Relaxed surfaces of SiGeCu4S6 (Pc)

Miller indices refer to the conventional cell with roughly a = 6.4 Å, b = 11.3 Å, c = 6.4 Å, beta = 108.0°. A slab's termination, or an adsorbate's site, needn't be the most stable one. Unless it was free, the lattice is the bulk crystal's, which may come from another functional.

A (110) slab (16 Cu, 4 Ge, 24 S and 4 Si atoms), relaxed in r2SCAN with the first 18 atoms held:
48
Lattice="6.3618 0 0 -2.0377 12.688 0 0 0 24.7675" pbc="T T F"
Cu 1.043 0.412 10.58
Cu 0.032 6.703 10.609
S 1.085 4.685 10.793
S 0.016 11.083 10.863
Cu 3.241 5.063 11.483
Cu 2.187 11.439 11.461
S 4.266 3.041 11.682
S 3.197 9.413 11.766
Cu 0.06 3.41 12.376
Cu -0.994 9.718 12.391
S 1.083 1.413 12.627
S 0.015 7.672 12.697
Cu 3.213 1.78 13.269
Cu 2.186 8.071 13.297
S 2.269 12.485 13.497
S 3.367 6.08 13.585
Ge 0.117 0.24 14.221
Si -0.881 6.56 14.244
S 0.928 10.966 7.131
S 1.884 4.753 7.256
Cu 2.466 0.189 7.892
S 4.233 9.6 8.2
S 5.357 3.218 8.268
Cu 2.79 11.361 8.33
Cu 3.808 4.906 8.37
Si 1.079 3.816 8.862
Ge 0.027 9.98 8.926
S 1.086 7.96 9.041
S 2.21 1.836 9.205
Si 4.342 2.084 9.819
Ge 3.202 8.346 9.817
S 5.241 0.157 9.924
S 4.259 6.404 9.933
S 0.273 4.679 14.281
S -0.861 10.88 14.347
S 3.238 3.023 15.233
Si 2.324 4.971 15.224
Ge 1.279 11.196 15.214
Cu 5.429 3.175 15.306
S 2.226 9.204 15.36
Cu 4.407 9.293 15.353
S -1.048 7.421 16.133
S 0.117 1.411 16.166
Cu 1.17 7.517 16.287
Cu 2.394 1.358 16.404
Cu 4.811 0.383 16.974
S 2.256 5.776 17.075
S 0.936 12.07 17.249

A (010) slab (8 Cu, 2 Ge, 12 S and 2 Si atoms), relaxed in r2SCAN:
24
Lattice="6.3661 0 0 2.0364 6.0271 0 0 0 23.4417" pbc="T T F"
S 3.052 2.346 6.795
S 7.289 5.437 6.915
Ge 3.429 0.366 7.603
Cu 1.265 3.364 7.624
Cu 3.991 2.962 8.772
Cu 6.232 0.056 8.876
S 4.053 5.289 8.865
S 6.234 2.366 9.091
Cu 2.987 0.065 10.751
S 2.964 2.369 10.785
Si 7.304 2.948 10.804
S 7.227 5.21 10.859
S 6.208 2.196 12.583
Si 8.322 5.961 12.637
Cu 4.006 3.079 12.691
S 3.982 5.382 12.656
S 7.252 5.38 14.351
S 3.035 2.275 14.576
Cu 7.25 3.07 14.565
Cu 5.009 5.975 14.67
Cu 0.247 0.351 15.818
Ge 4.447 3.379 15.839
S 6.271 2.424 16.527
S 4.07 5.36 16.647

A (110) slab (16 Cu, 4 Ge, 24 S and 4 Si atoms), relaxed in r2SCAN with the first 20 atoms held:
48
Lattice="6.3618 0 0 -2.0377 12.688 0 0 0 24.5165" pbc="T T F"
Cu 1.043 0.412 10.329
Cu 0.032 6.703 10.358
S 1.085 4.685 10.542
S 0.016 11.083 10.612
Cu 3.241 5.063 11.232
Cu 2.187 11.439 11.21
S 4.266 3.041 11.43
S 3.197 9.413 11.515
Cu 0.06 3.41 12.125
Cu -0.994 9.718 12.14
S 1.083 1.413 12.376
S 0.015 7.672 12.446
Cu 3.213 1.78 13.018
Cu 2.186 8.071 13.046
S 2.269 12.485 13.246
S 3.367 6.08 13.334
Ge 0.117 0.24 13.97
Si -0.881 6.56 13.993
S 0.186 4.61 14.128
S -0.911 10.848 14.131
S 0.917 11.207 7.002
S 1.912 4.749 7.089
S 4.271 9.603 7.951
S 5.391 3.176 8.058
Cu 2.832 11.314 8.101
Cu 3.865 4.855 8.153
Si 1.162 3.684 8.644
Ge 0.095 10.078 8.598
S 1.096 7.996 8.826
S 2.214 1.73 8.864
Si 4.277 2.042 9.536
Ge 3.218 8.362 9.523
S 5.238 0.147 9.71
S 4.263 6.407 9.71
Si 2.273 4.891 14.916
S 3.19 2.971 15.019
Ge 1.226 11.241 14.966
S 2.189 9.212 15.099
Cu 5.37 3.106 15.16
Cu 4.346 9.346 15.192
S -0.908 7.559 15.911
S 0.089 1.371 15.999
Cu 2.353 1.317 16.225
Cu 1.355 7.525 16.195
Cu 3.805 6.485 16.692
Cu 4.784 0.344 16.794
S 1.946 5.522 16.94
S 0.913 12.032 17.064

A (100) slab (16 Cu, 4 Ge, 24 S and 4 Si atoms), relaxed in r2SCAN with the first 12 atoms held:
48
Lattice="6.3618 0 0 0 11.1629 0 0 0 26.2023" pbc="T T F"
S 1.085 0.934 12.198
S 4.266 10.229 12.198
S 4.264 2.816 12.257
S 1.126 4.651 12.254
S 4.307 6.512 12.254
S 1.083 8.347 12.257
Cu 3.241 0.94 12.985
Cu 0.032 2.798 12.995
Cu 3.213 8.365 12.995
Cu 0.06 10.223 12.985
Ge 3.298 4.606 13.101
Ge 0.117 6.557 13.101
Ge 0.697 5.034 7.637
S 5.254 4.729 9.117
S 1.867 6.532 9.06
S 5.152 8.58 9.122
S 2.063 2.638 9.219
S 5.43 0.854 9.308
Cu 4.082 6.607 9.341
S 2.214 10.333 9.322
Cu 4.272 2.813 9.912
Cu 0.924 8.412 9.939
Cu 1.09 4.569 10.017
Si 1.148 0.936 10.076
Si 4.314 10.247 10.068
S 3.354 0.871 15.276
S 0.031 2.703 15.314
S 3.164 4.597 15.325
S 0.045 6.528 15.324
S 3.235 8.491 15.287
S 0.184 10.325 15.266
Si 5.473 0.957 16.038
Si 2.313 10.232 16.03
Cu 2.21 6.56 16.12
Cu 5.401 8.455 16.128
Cu 5.291 4.658 16.214
Cu 2.126 2.787 16.354
S 5.361 0.864 18.159
Ge 4.437 6.282 18.236
Cu 1.331 8.12 18.236
Cu 4.37 10.042 18.23
S 2.161 10.187 18.152
Cu 1.204 1.033 18.342
Cu 4.383 2.894 18.362
S 2.29 6.189 18.416
S 5.771 4.592 18.465
S 5.507 8.218 18.484
S 2.249 2.856 18.588

A (011) slab (16 Cu, 4 Ge, 24 S and 4 Si atoms), relaxed in r2SCAN with the first 19 atoms held:
48
Lattice="6.3661 0 0 2.0364 12.6861 0 0 0 24.5465" pbc="T T F"
S 3.249 2.6 10.423
S 4.228 8.764 10.515
Cu 5.262 10.851 10.624
Cu 4.244 4.627 10.688
S 6.389 4.181 11.318
S 7.407 10.568 11.342
Cu 1.04 6.181 11.562
Ge 2.15 12.45 11.625
S 4.267 12.184 12.173
Cu 3.213 1.543 12.443
S 3.21 5.862 12.373
Si 4.317 7.786 12.557
S 5.354 1.116 13.134
S 6.333 7.489 13.085
Cu 6.407 3.125 13.311
Cu 7.425 9.482 13.318
S 3.241 9.017 13.883
S 2.223 2.908 14.01
Cu 4.231 11.075 14.165
S 5.196 8.756 7.246
S 2.001 10.292 7.358
S 1.211 3.64 7.673
Cu 5.756 4.678 7.976
Si 6.416 10.289 8.064
Cu 1.816 5.645 8.443
Cu 3.047 11.862 8.466
S 5.263 11.994 8.454
S 4.092 5.815 8.653
Si 5.251 7.553 9.014
Cu 4.253 1.003 9.364
Cu 1.791 9.455 9.53
S 6.438 0.857 9.583
S 7.294 7.318 9.569
Ge 1.146 2.961 9.818
Si 3.211 4.789 14.389
S 5.304 4.557 14.785
S 6.392 10.677 14.893
Cu 6.474 6.587 15.279
Ge 7.615 12.623 15.289
Cu 2.625 1.396 15.574
S 2.217 5.891 15.837
S 3.322 12.319 15.819
Cu 4.911 2.842 15.977
Cu 3.095 8.038 16.014
Ge 6.877 9.041 16.513
S 5.249 7.689 16.827
S 4.43 0.984 16.859
S 2.229 9.365 17.645
